Relaxed crystal structures

LiMnSb (F-43m), relaxed in r2SCAN:
{"group": "F-43m", "cell": {"a": 6.457}, "sites": [["Mn", "4a", 0, 0, 0], ["Li", "4b", 0.5, 0.5, 0.5], ["Sb", "4c", 0.25, 0.25, 0.25]]}

LiMnN (F-43m), relaxed in r2SCAN:
{"group": "F-43m", "cell": {"a": 4.926}, "sites": [["Mn", "4a", 0, 0, 0], ["Li", "4b", 0.5, 0.5, 0.5], ["N", "4c", 0.25, 0.25, 0.25]]}

Li2MnGe (F-43m), relaxed in r2SCAN:
{"group": "F-43m", "cell": {"a": 6.186}, "sites": [["Mn", "4a", 0, 0, 0], ["Li", "4b", 0.5, 0.5, 0.5], ["Ge", "4c", 0.25, 0.25, 0.25], ["Li", "4d", 0.75, 0.75, 0.75]]}

Mn2Ge (F-43m), relaxed in r2SCAN:
{"group": "F-43m", "cell": {"a": 5.827}, "sites": [["Mn", "4a", 0, 0, 0], ["Ge", "4c", 0.25, 0.25, 0.25], ["Mn", "4d", 0.75, 0.75, 0.75]]}

MgMnGe (F-43m), relaxed in r2SCAN:
{"group": "F-43m", "cell": {"a": 6.191}, "sites": [["Mn", "4a", 0, 0, 0], ["Mg", "4b", 0.5, 0.5, 0.5], ["Ge", "4c", 0.25, 0.25, 0.25]]}

LiCrMnGe (F-43m), relaxed in r2SCAN:
{"group": "F-43m", "cell": {"a": 6.075}, "sites": [["Cr", "4a", 0, 0, 0], ["Li", "4b", 0.5, 0.5, 0.5], ["Ge", "4c", 0.25, 0.25, 0.25], ["Mn", "4d", 0.75, 0.75, 0.75]]}
